Relaxed structures from a DFT study of a free-standing (201) film of 8 cation layers cut from antipolar orthorhombic (Pbca) HfO2; indexed on a 10.0 × 5.2 × 5.0 Å cell, bare

They can include metastable forms, forms that only their symmetry keeps from distorting, and reference structures, such as a clean host or a free molecule. Many lattices were held, and may come from another functional. Learned potentials proposed many of the starting structures, and made any amorphous part.

A film (32 Hf and 64 O atoms), relaxed in r2SCAN+rVV10:
96
Lattice="5.2154 0 0 0 14.1844 0 0 0 27.9" pbc="T T F"
O 2.565 5.33 7.012
O 2.501 12.444 7.052
O 3.893 9.095 7.41
O 3.863 2.01 7.51
Hf 2.78 0.131 7.814
O 1.406 1.747 7.809
O 1.382 8.808 7.786
Hf 2.589 10.53 7.822
Hf 2.613 3.554 7.909
Hf 2.802 7.228 7.861
O 4.688 6.895 8.483
O 4.573 14.084 8.727
Hf 5.125 1.995 9.25
O 4.025 11.047 9.156
O 4.083 3.945 9.27
Hf 5.082 9.02 9.293
O 2.078 6.328 9.428
O 1.895 13.708 9.437
O 1.335 3.711 9.504
O 1.376 10.773 9.476
Hf 0.198 5.595 9.823
Hf 0.183 12.508 9.756
O 3.143 8.647 9.938
O 3.275 1.834 10.443
O 0.469 7.717 10.748
O 0.654 1.311 11.06
O 3.944 12.817 11.117
Hf 2.814 3.802 11.233
O 3.856 5.68 11.196
Hf 2.858 10.823 11.193
Hf 2.422 0.19 11.381
Hf 2.417 7.316 11.37
O 4.727 10.129 11.468
O 1.283 12.443 11.488
O 1.321 5.294 11.592
O 2.049 9.354 12.235
O 4.546 3.587 12.335
O 3.855 0.413 12.899
O 1.979 2.971 12.881
O 3.939 7.498 12.912
Hf 5.027 12.687 13.036
Hf 0.165 1.92 13.108
Hf 5.029 5.65 13.064
Hf 0.17 9.037 13.092
O 1.347 0.081 13.203
O 3.235 11.666 13.203
O 1.278 7.166 13.26
O 0.608 11.062 13.862
O 3.216 5.37 14.038
O 3.886 9.267 14.642
O 3.954 2.166 14.696
O 0.629 4.767 14.697
Hf 2.772 0.327 14.791
Hf 2.778 7.396 14.809
Hf 2.422 10.783 14.837
Hf 2.42 3.744 14.864
O 1.247 1.834 15
O 1.332 8.936 14.989
O 4.586 13.461 15.018
O 1.938 12.845 15.566
O 4.657 7.079 15.665
O 3.928 11.139 16.309
O 3.891 3.989 16.411
O 2.119 6.304 16.433
Hf 5.029 2.057 16.519
Hf 5.025 9.117 16.531
Hf 0.25 5.609 16.706
O 1.248 10.753 16.705
Hf 0.206 12.631 16.667
O 3.262 0.936 16.84
O 1.336 3.615 16.783
O 3.077 8.715 17.153
O 0.668 0.415 17.457
O 0.535 7.786 17.964
Hf 2.791 3.924 18.143
Hf 2.805 10.838 18.078
O 3.984 5.659 18.423
O 3.943 12.722 18.397
O 4.502 2.724 18.462
O 4.685 10.105 18.473
Hf 2.474 7.412 18.607
O 1.475 12.488 18.63
Hf 2.517 0.254 18.65
O 1.417 5.385 18.744
O 1.965 2.348 19.172
O 2.08 9.537 19.418
Hf 0.194 9.204 20.039
Hf 0.005 12.879 19.992
O 4.013 0.501 20.091
Hf 0.172 2.116 20.085
Hf 5.196 5.901 20.078
O 3.989 7.624 20.114
O 1.255 0.239 20.391
O 1.285 7.337 20.49
O 5.108 3.988 20.847
O 5.173 11.102 20.888

A film (32 Hf and 64 O atoms), relaxed in r2SCAN+rVV10:
96
Lattice="5.2154 0 0 0 14.1844 0 0 0 28" pbc="T T F"
O 2.563 5.282 7.002
O 2.503 12.406 7.072
O 3.895 9.065 7.408
O 3.861 1.96 7.522
Hf 2.779 0.089 7.844
O 1.404 1.701 7.829
Hf 2.802 7.18 7.835
O 1.388 8.772 7.78
Hf 2.592 10.498 7.841
Hf 2.613 3.508 7.912
O 4.682 6.857 8.466
O 4.574 14.043 8.756
O 4.026 11.013 9.178
Hf 5.123 1.956 9.268
O 4.084 3.907 9.266
Hf 5.086 8.984 9.272
O 2.076 6.306 9.408
O 1.336 3.678 9.506
O 1.369 10.734 9.491
O 1.897 13.66 9.469
Hf 0.196 5.562 9.813
Hf 0.182 12.471 9.791
O 3.154 8.635 9.951
O 3.273 1.794 10.453
O 0.469 7.684 10.719
O 0.654 1.274 11.074
Hf 2.809 3.759 11.243
O 3.848 5.655 11.184
Hf 2.852 10.792 11.216
O 3.937 12.778 11.152
Hf 2.417 0.158 11.415
Hf 2.414 7.296 11.353
O 4.726 10.123 11.522
O 1.284 12.398 11.525
O 1.326 5.276 11.578
O 2.029 9.315 12.227
O 4.553 3.565 12.319
O 3.855 0.384 12.928
O 1.982 2.945 12.885
O 3.956 7.483 12.902
Hf 5.028 5.613 13.036
Hf 0.172 1.903 13.13
Hf 0.178 9.032 13.11
Hf 5.011 12.646 13.069
O 1.335 0.049 13.235
O 1.261 7.151 13.253
O 3.226 11.608 13.254
O 0.61 11.036 13.957
O 3.246 5.349 14.09
O 3.964 2.167 14.701
O 0.645 4.768 14.668
O 3.856 9.259 14.687
Hf 2.773 0.326 14.825
Hf 2.772 7.337 14.767
Hf 2.423 3.698 14.945
O 1.239 1.829 15.009
O 1.38 8.941 15.027
Hf 2.441 10.818 14.954
O 4.546 13.364 15.028
O 1.953 12.817 15.603
O 4.582 7.182 15.823
O 2.005 6.515 16.427
O 3.856 3.974 16.473
Hf 5.065 9.158 16.45
O 3.946 10.987 16.541
Hf 5.02 2.109 16.567
Hf 0.215 5.522 16.672
Hf 0.198 12.596 16.682
O 3.238 0.966 16.807
O 1.334 3.626 16.787
O 1.26 10.716 16.858
O 0.626 0.401 17.397
O 0.842 8.281 18.022
O 3.618 8.965 18.138
O 4.014 5.844 18.196
O 3.87 12.842 18.245
Hf 2.793 3.957 18.382
O 4.51 2.717 18.532
Hf 2.752 10.888 18.492
Hf 2.433 0.279 18.587
O 1.202 5.398 18.582
O 1.369 12.551 18.61
Hf 2.447 7.157 18.815
O 1.911 2.231 19.087
Hf 5.174 8.914 19.736
O 1.63 10.06 19.854
Hf 5.04 12.924 19.893
O 4.304 10.963 19.971
O 3.925 0.437 20.088
Hf 0.211 2.053 20.148
Hf 4.983 5.575 20.133
O 3.164 4.73 20.173
O 3.839 7.437 20.296
O 1.183 0.161 20.411
O 1.095 7.273 20.365
O 0.324 3.796 20.998

A film (32 Hf and 64 O atoms), relaxed in r2SCAN+rVV10:
96
Lattice="5.2154 0 0 0 14.1844 0 0 0 28.1" pbc="T T F"
O 2.91 12.604 7.021
O 3.79 2.044 7.607
O 3.703 9.137 7.637
O 1.239 8.962 7.705
Hf 2.815 0.158 7.885
O 1.317 1.766 7.937
Hf 2.375 10.827 7.888
O 0.537 11.637 7.863
O 1.703 5.433 8.043
Hf 2.433 3.468 8.123
O 4.246 6.347 8.153
Hf 2.574 7.487 8.273
O 4.522 14.158 8.937
Hf 5.062 9.255 9.174
Hf 5.04 1.931 9.436
O 3.98 3.847 9.398
O 3.804 11 9.448
Hf 0.148 5.51 9.516
O 1.904 13.664 9.499
Hf 0.182 12.437 9.655
O 1.261 3.555 9.768
O 1.408 10.552 9.831
O 1.021 7.44 9.864
O 3.464 8.131 9.984
O 3.23 1.807 10.613
O 3.863 5.688 11.146
O 0.632 1.244 11.21
O 3.937 12.772 11.248
Hf 2.802 3.794 11.335
Hf 2.817 10.887 11.356
Hf 2.406 0.108 11.467
O 1.343 5.422 11.461
Hf 2.461 7.25 11.546
O 4.617 9.916 11.619
O 1.247 12.416 11.566
O 1.969 9.219 12.183
O 4.567 3.588 12.39
O 3.847 0.391 13.017
O 1.945 3.038 12.983
Hf 5.052 5.579 13.033
O 4.007 7.472 12.969
Hf 5.019 12.697 13.094
Hf 0.174 1.902 13.199
Hf 0.181 9.085 13.242
O 1.347 0.049 13.33
O 1.247 7.154 13.314
O 3.246 11.613 13.378
O 0.641 11.055 13.998
O 3.249 5.369 14.102
O 0.638 4.812 14.722
O 3.955 2.191 14.77
O 3.854 9.271 14.786
Hf 2.782 0.337 14.901
Hf 2.789 7.34 14.858
Hf 2.412 3.728 15.006
O 1.24 1.85 15.083
O 1.399 8.953 15.131
Hf 2.444 10.845 15.067
O 4.552 13.386 15.117
O 1.959 12.836 15.711
O 4.577 7.205 15.917
O 3.855 4.008 16.534
O 2.009 6.509 16.482
Hf 5.015 2.132 16.633
Hf 5.069 9.174 16.554
O 3.95 11.002 16.639
Hf 0.209 5.537 16.744
Hf 0.194 12.63 16.765
O 3.24 0.995 16.89
O 1.33 3.652 16.853
O 1.255 10.736 16.954
O 0.623 0.432 17.487
O 0.856 8.292 18.116
O 3.629 8.984 18.237
O 4.015 5.872 18.27
O 3.87 12.868 18.331
Hf 2.79 3.987 18.446
O 4.512 2.76 18.601
Hf 2.756 10.914 18.584
Hf 2.433 0.308 18.664
O 1.197 5.424 18.653
O 1.373 12.577 18.702
Hf 2.455 7.169 18.926
O 1.915 2.266 19.163
Hf 5.182 8.937 19.828
O 1.639 10.076 19.946
Hf 5.042 12.955 19.977
O 4.312 10.991 20.058
O 3.926 0.472 20.163
Hf 0.208 2.08 20.216
O 3.147 4.784 20.238
Hf 4.983 5.596 20.212
O 3.847 7.461 20.396
O 1.183 0.196 20.493
O 1.096 7.286 20.464
O 0.305 3.819 21.079
